Relaxed structures: Fm-3m TaN(100) on I-4 Ni3P(110)

3 cells of TaN(100) on 1 of Ni3P(110), with [001] along [001]; the film is strained by −1.6% and −5.0% in the plane and +1.9% along its normal. The learned potential PET-MAD placed the film on the substrate, for up to three pairs of terminations. DFT then relaxed up to 6 Å on each side of the interface, with the rest of the substrate held and the rest of the film rigid, and the same atoms of each slab alone.

The interface (18 N, 24 Ni, 8 P and 18 Ta atoms), relaxed in r2SCAN+rVV10:
68
Lattice="4.317 0 0 2.1585 6.2539 0 0 0 38.4" pbc="T T F"
Ni 4.338 2.955 6.811
Ni 3.353 5.364 6.767
P 5.504 4.735 6.939
Ni 3.261 0.662 7.048
P 1.118 1.201 7.361
Ni 2.256 3.033 7.842
Ni 2.167 5.585 8.835
Ni 4.301 4.324 8.894
Ni 4.306 1.933 9.198
Ni 2.145 0.707 9.326
Ni 2.201 3.341 10.227
P 5.311 5.221 10.559
P 1.157 1.642 11.089
Ni 3.159 5.622 11.136
Ni 3.338 1.045 11.514
Ni 4.296 3.453 11.455
Ni 2.153 2.823 12.846
Ni 5.505 5.221 12.83
Ni 1.002 0.665 13.191
P 3.328 4.626 13.226
P 3.172 1.072 13.778
Ni 4.37 2.944 14.137
Ni 4.33 5.577 14.987
Ni 2.131 4.321 15.107
Ni 4.338 0.715 15.549
Ni 2.117 1.95 15.459
Ni 4.364 3.329 16.547
P 3.201 5.206 16.834
P 3.262 1.617 17.373
Ni 5.402 5.698 17.377
Ni 2.13 3.419 17.632
Ni 1.089 1.006 17.716
Ta 4.152 4.416 19.189
Ta 4.093 0.316 20.044
Ta 1.983 2.316 20.007
N 1.946 0.001 20.132
N 4.154 2.579 20.094
N 1.969 4.447 20.228
Ta 1.964 0.299 22.187
Ta 4.125 2.281 22.177
Ta 1.962 4.397 22.295
N 4.123 4.416 22.584
N 4.126 0.201 22.654
N 1.967 2.35 22.702
N 4.128 2.325 24.548
N 1.97 0.23 24.551
N 1.966 4.406 24.61
Ta 4.13 0.243 24.903
Ta 1.97 2.312 24.905
Ta 4.125 4.405 24.877
Ta 1.957 0.233 26.871
Ta 4.116 2.318 26.871
Ta 1.957 4.402 26.871
N 4.115 0.234 27.224
N 1.956 2.319 27.224
N 4.115 4.404 27.224
N 1.975 0.232 29.18
N 4.133 2.317 29.18
N 1.975 4.402 29.18
Ta 4.134 0.231 29.456
Ta 1.975 2.316 29.456
Ta 4.134 4.401 29.456
Ta 1.96 0.228 31.405
Ta 4.119 2.312 31.405
Ta 1.96 4.397 31.405
N 4.118 0.229 31.795
N 1.959 2.313 31.795
N 4.118 4.398 31.795

The slab of I-4 Ni3P(110) alone (24 Ni and 8 P atoms), relaxed in r2SCAN+rVV10:
32
Lattice="4.317 0 0 2.1585 6.2539 0 0 0 24" pbc="T T F"
Ni 3.353 5.364 6.612
Ni 4.338 2.955 6.656
P 5.504 4.735 6.784
Ni 3.261 0.662 6.893
P 1.118 1.201 7.206
Ni 2.256 3.033 7.687
Ni 4.301 4.324 8.739
Ni 2.167 5.585 8.68
Ni 4.306 1.933 9.043
Ni 2.145 0.707 9.171
Ni 2.201 3.341 10.072
P 5.311 5.221 10.404
P 1.157 1.642 10.934
Ni 3.159 5.622 10.981
Ni 4.296 3.453 11.3
Ni 3.338 1.045 11.359
Ni 2.153 2.839 12.663
Ni 5.494 5.223 12.683
Ni 1.012 0.67 13.026
P 3.315 4.646 13.1
P 3.169 1.088 13.603
Ni 4.373 2.957 13.949
Ni 4.301 5.587 14.861
Ni 2.141 4.338 14.981
Ni 4.318 0.694 15.334
Ni 2.135 1.945 15.279
Ni 4.411 3.255 16.338
P 3.274 5.081 16.826
Ni 5.415 5.643 17.115
P 3.331 1.562 17.247
Ni 1.171 0.917 17.399
Ni 2.164 3.337 17.359

The strained slab of Fm-3m TaN(100) alone (18 N and 18 Ta atoms), relaxed in r2SCAN+rVV10:
36
Lattice="4.317 0 0 2.1585 6.2539 0 0 0 25.6" pbc="T T F"
N 4.446 1.864 6.84
N 2.289 3.948 6.838
N 4.447 6.033 6.838
Ta 2.288 1.864 7.287
Ta 4.448 3.949 7.287
Ta 2.289 6.032 7.287
Ta 4.445 1.865 9.207
Ta 2.286 3.949 9.207
Ta 4.444 6.034 9.207
N 2.285 1.865 9.503
N 4.446 3.95 9.502
N 2.287 6.034 9.502
N 4.444 1.864 11.451
N 2.287 3.949 11.45
N 4.446 6.034 11.451
Ta 2.289 1.864 11.833
Ta 4.445 3.949 11.833
Ta 2.287 6.033 11.834
Ta 4.435 1.866 13.771
Ta 2.276 3.951 13.771
Ta 4.435 6.035 13.771
N 2.276 1.867 14.125
N 4.434 3.952 14.125
N 2.276 6.036 14.125
N 4.453 1.865 16.081
N 2.294 3.95 16.081
N 4.453 6.035 16.081
Ta 2.295 1.864 16.356
Ta 4.453 3.949 16.356
Ta 2.295 6.033 16.356
Ta 4.438 1.861 18.306
Ta 2.28 3.945 18.306
Ta 4.438 6.03 18.306
N 2.279 1.862 18.696
N 4.437 3.946 18.696
N 2.279 6.031 18.696
